Relaxed surfaces of MnKW2O8 (P-1)

Miller indices refer to the conventional cell with roughly a = 10.6 Å, b = 5.9 Å, c = 5.0 Å, alpha = 91.5°, beta = 91.2°, gamma = 88.0°. A slab's termination, or an adsorbate's site, needn't be the most stable one. Unless it was free, the lattice is the bulk crystal's, which may come from another functional.

A (010) slab with OH added as an adsorbate (1 H, 4 K, 4 Mn, 33 O and 8 W atoms, net moment 1 μB), relaxed in r2SCAN with the first 15 atoms held:
50
Lattice="4.9548 0 0 0.2106 10.6305 0 0 0 26.0988" pbc="T T F"
O 3.356 3.404 6.343
O 4.296 7.068 6.63
K 1.454 5.305 6.742
O 4.786 1.049 6.782
O 2.825 9.41 6.92
Mn 1.424 10.577 7.365
W 3.867 2.386 7.638
W 3.782 8.176 7.852
O 2.28 1.302 7.981
O 0.394 9.254 8.157
O 0.391 3.346 8.251
O 2.304 7.215 8.522
O 2.862 3.298 9.147
O 4.773 7.308 9.427
O 4.79 1.258 9.518
O 2.912 9.311 9.7
W 1.342 2.388 9.798
W 1.351 8.172 10.01
K 3.731 5.258 10.553
Mn 3.713 0 10.726
O 2.226 1.109 10.843
O 0.806 3.53 10.975
O 0.51 9.535 11.041
O 1.83 7.059 11.221
O 3.138 3.41 12.419
O 4.493 0.943 12.498
O 4.27 7.003 12.586
O 2.859 9.416 12.69
Mn 1.326 10.477 12.761
K 1.236 5.218 13.165
W 3.59 2.217 13.566
O 2.02 1.158 13.84
W 3.777 8.17 13.758
O 0.368 9.229 13.996
O 0.14 3.096 14.219
O 2.279 7.228 14.421
O 2.62 3.196 15.111
O 4.758 7.198 15.297
O 4.468 1.114 15.408
O 2.885 9.311 15.557
W 1.147 2.262 15.759
W 1.293 8.185 15.876
Mn 3.854 10.624 16.555
O 2.052 0.991 16.669
O 0.308 9.467 16.746
K 3.596 5.213 16.801
O 0.624 3.365 16.972
O 1.81 7.189 17.187
O 4.109 0.743 18.109
H 0.036 0.431 18.356

A (010) slab with O added as an adsorbate (4 K, 4 Mn, 33 O and 8 W atoms), relaxed in r2SCAN with the first 15 atoms held:
49
Lattice="4.9548 0 0 0.2106 10.6305 0 0 0 26.0988" pbc="T T F"
O 3.356 3.404 6.343
O 4.296 7.068 6.63
K 1.454 5.305 6.742
O 4.786 1.049 6.782
O 2.825 9.41 6.92
Mn 1.424 10.577 7.365
W 3.867 2.386 7.638
W 3.782 8.176 7.852
O 2.28 1.302 7.981
O 0.394 9.254 8.157
O 0.391 3.346 8.251
O 2.304 7.215 8.522
O 2.862 3.298 9.147
O 4.773 7.308 9.427
O 4.79 1.258 9.518
O 2.911 9.315 9.718
W 1.347 2.378 9.799
W 1.346 8.177 10.013
K 3.749 5.256 10.518
Mn 3.713 0.005 10.737
O 2.23 1.109 10.848
O 0.804 3.525 10.968
O 0.493 9.51 11.065
O 1.817 7.048 11.212
O 3.178 3.372 12.329
O 4.465 0.869 12.53
O 4.17 6.863 12.688
O 2.724 9.274 12.817
Mn 1.232 10.367 12.888
K 1.319 5.196 13.068
W 3.69 2.296 13.557
O 2.067 1.113 13.947
W 3.641 8.019 13.859
O 0.268 3.119 14.074
O 0.205 9.156 14.097
O 2.143 7.095 14.526
O 2.755 3.206 15.028
O 4.617 1.142 15.368
O 4.616 7.097 15.421
W 1.299 2.087 15.591
O 2.738 9.121 15.626
W 1.15 8.048 16.019
Mn 3.821 10.459 16.246
O 2.217 0.968 16.687
O 0.851 3.264 16.87
O 0.26 9.414 16.853
K 3.419 5.171 17.038
O 1.678 7.126 17.363
O 0.888 4.33 17.663

A (010) slab with O added as an adsorbate (4 K, 4 Mn, 33 O and 8 W atoms, net moment 2 μB), relaxed in r2SCAN with the first 15 atoms held:
49
Lattice="4.9548 0 0 0.2106 10.6305 0 0 0 26.0988" pbc="T T F"
O 3.356 3.404 6.343
O 4.296 7.068 6.63
K 1.454 5.305 6.742
O 4.786 1.049 6.782
O 2.825 9.41 6.92
Mn 1.424 10.577 7.365
W 3.867 2.386 7.638
W 3.782 8.176 7.852
O 2.28 1.302 7.981
O 0.394 9.254 8.157
O 0.391 3.346 8.251
O 2.304 7.215 8.522
O 2.862 3.298 9.147
O 4.773 7.308 9.427
O 4.79 1.258 9.518
O 2.913 9.31 9.704
W 1.341 2.388 9.798
W 1.353 8.17 10.009
K 3.732 5.253 10.537
Mn 3.714 0.003 10.735
O 2.225 1.108 10.84
O 0.804 3.528 10.976
O 0.511 9.535 11.045
O 1.834 7.057 11.219
O 3.135 3.4 12.391
O 4.477 0.929 12.526
O 4.29 6.981 12.541
O 2.863 9.402 12.7
Mn 1.317 10.472 12.749
K 1.241 5.193 13.188
W 3.554 2.232 13.571
W 3.804 8.143 13.716
O 2 1.14 13.814
O 0.369 9.196 13.975
O 0.117 3.069 14.229
O 2.293 7.242 14.398
O 2.598 3.192 15.076
O 4.752 7.123 15.262
O 4.444 1.112 15.57
O 2.946 9.215 15.674
W 1.12 2.24 15.77
W 1.274 8.069 15.891
O 2.06 0.969 16.566
Mn 3.816 10.491 16.564
O 0.386 9.415 16.668
K 3.629 5.148 16.924
O 0.663 3.332 17.027
O 1.752 7.036 17.188
O 3.78 10.553 18.138

A (010) slab with O2H added as an adsorbate (1 H, 4 K, 4 Mn, 34 O and 8 W atoms, net moment 1 μB), relaxed in r2SCAN with the first 15 atoms held:
51
Lattice="4.9548 0 0 0.2106 10.6305 0 0 0 26.0988" pbc="T T F"
O 3.356 3.404 6.343
O 4.296 7.068 6.63
K 1.454 5.305 6.742
O 4.786 1.049 6.782
O 2.825 9.41 6.92
Mn 1.424 10.577 7.365
W 3.867 2.386 7.638
W 3.782 8.176 7.852
O 2.28 1.302 7.981
O 0.394 9.254 8.157
O 0.391 3.346 8.251
O 2.304 7.215 8.522
O 2.862 3.298 9.147
O 4.773 7.308 9.427
O 4.79 1.258 9.518
O 2.911 9.311 9.703
W 1.342 2.385 9.797
W 1.353 8.17 10.008
K 3.738 5.245 10.548
Mn 3.711 0.003 10.742
O 2.223 1.104 10.839
O 0.805 3.527 10.973
O 0.512 9.529 11.058
O 1.831 7.052 11.214
O 3.14 3.375 12.407
O 4.471 0.918 12.505
O 4.266 6.954 12.593
O 2.85 9.381 12.661
Mn 1.31 10.473 12.744
K 1.262 5.181 13.14
W 3.583 2.22 13.596
W 3.756 8.156 13.724
O 1.996 1.109 13.837
O 0.341 9.178 14.006
O 0.142 3.102 14.199
O 2.251 7.212 14.406
O 2.601 3.147 15.084
O 4.711 7.142 15.319
O 4.487 1.072 15.424
O 2.881 9.238 15.516
W 1.102 2.164 15.731
W 1.241 8.092 15.866
Mn 3.754 10.443 16.556
O 2.102 0.972 16.659
K 3.564 5.115 16.791
O 0.348 9.443 16.762
O 0.583 3.259 16.962
O 1.775 7.098 17.169
O 3.321 10.024 18.289
H 4.831 8.966 18.535
O 3.921 8.939 18.906

A (010) slab with O2H added as an adsorbate (1 H, 4 K, 4 Mn, 34 O and 8 W atoms, net moment 1 μB), relaxed in r2SCAN with the first 15 atoms held:
51
Lattice="4.9548 0 0 0.2106 10.6305 0 0 0 26.0988" pbc="T T F"
O 3.356 3.404 6.343
O 4.296 7.068 6.63
K 1.454 5.305 6.742
O 4.786 1.049 6.782
O 2.825 9.41 6.92
Mn 1.424 10.577 7.365
W 3.867 2.386 7.638
W 3.782 8.176 7.852
O 2.28 1.302 7.981
O 0.394 9.254 8.157
O 0.391 3.346 8.251
O 2.304 7.215 8.522
O 2.862 3.298 9.147
O 4.773 7.308 9.427
O 4.79 1.258 9.518
O 2.911 9.313 9.696
W 1.342 2.388 9.797
W 1.353 8.173 10.006
K 3.73 5.246 10.55
Mn 3.713 0.005 10.737
O 2.225 1.11 10.843
O 0.808 3.531 10.975
O 0.514 9.54 11.047
O 1.836 7.06 11.215
O 3.141 3.381 12.438
O 4.486 0.937 12.524
O 4.291 6.979 12.545
O 2.876 9.411 12.642
Mn 1.325 10.485 12.736
K 1.247 5.184 13.151
W 3.58 2.213 13.617
W 3.788 8.166 13.692
O 1.999 1.118 13.851
O 0.376 9.186 13.973
O 0.123 3.111 14.254
O 2.293 7.224 14.37
O 2.582 3.148 15.115
O 4.759 7.14 15.264
O 4.482 1.057 15.446
O 2.924 9.252 15.506
W 1.093 2.161 15.763
W 1.274 8.101 15.847
Mn 3.781 10.419 16.583
O 2.107 0.964 16.67
K 3.637 5.16 16.695
O 0.376 9.427 16.709
O 0.568 3.219 17.027
O 1.82 7.092 17.136
O 3.269 9.783 18.225
O 3.798 0.328 18.576
H 3.081 0.984 18.677

A (010) slab (4 K, 4 Mn, 32 O and 8 W atoms), relaxed in r2SCAN with the first 15 atoms held:
48
Lattice="4.9548 0 0 0.2106 10.6305 0 0 0 26.0988" pbc="T T F"
O 3.356 3.404 6.343
O 4.296 7.068 6.63
K 1.454 5.305 6.742
O 4.786 1.049 6.782
O 2.825 9.41 6.92
Mn 1.424 10.577 7.365
W 3.867 2.386 7.638
W 3.782 8.176 7.852
O 2.28 1.302 7.981
O 0.394 9.254 8.157
O 0.391 3.346 8.251
O 2.304 7.215 8.522
O 2.862 3.298 9.147
O 4.773 7.308 9.427
O 4.79 1.258 9.518
O 2.912 9.309 9.718
W 1.349 2.38 9.798
W 1.346 8.176 10.017
K 3.737 5.251 10.523
Mn 3.722 0.005 10.728
O 2.241 1.111 10.833
O 0.809 3.524 10.972
O 0.498 9.517 11.067
O 1.814 7.045 11.214
O 3.179 3.377 12.382
O 4.493 0.904 12.532
O 4.182 6.898 12.629
O 2.752 9.311 12.764
Mn 1.27 10.417 12.873
K 1.256 5.171 13.077
W 3.645 2.246 13.582
W 3.642 8.043 13.801
O 2.08 1.113 13.88
O 0.202 9.164 14.081
O 0.218 3.115 14.171
O 2.128 7.125 14.453
O 2.687 3.208 15.073
O 4.6 7.077 15.35
O 4.598 1.169 15.443
O 2.71 9.122 15.62
W 1.209 2.248 15.746
W 1.123 8.037 15.962
Mn 3.778 10.477 16.236
O 2.166 1.015 16.68
O 0.206 9.374 16.819
K 3.534 5.118 16.859
O 0.696 3.358 16.968
O 1.634 7.02 17.259
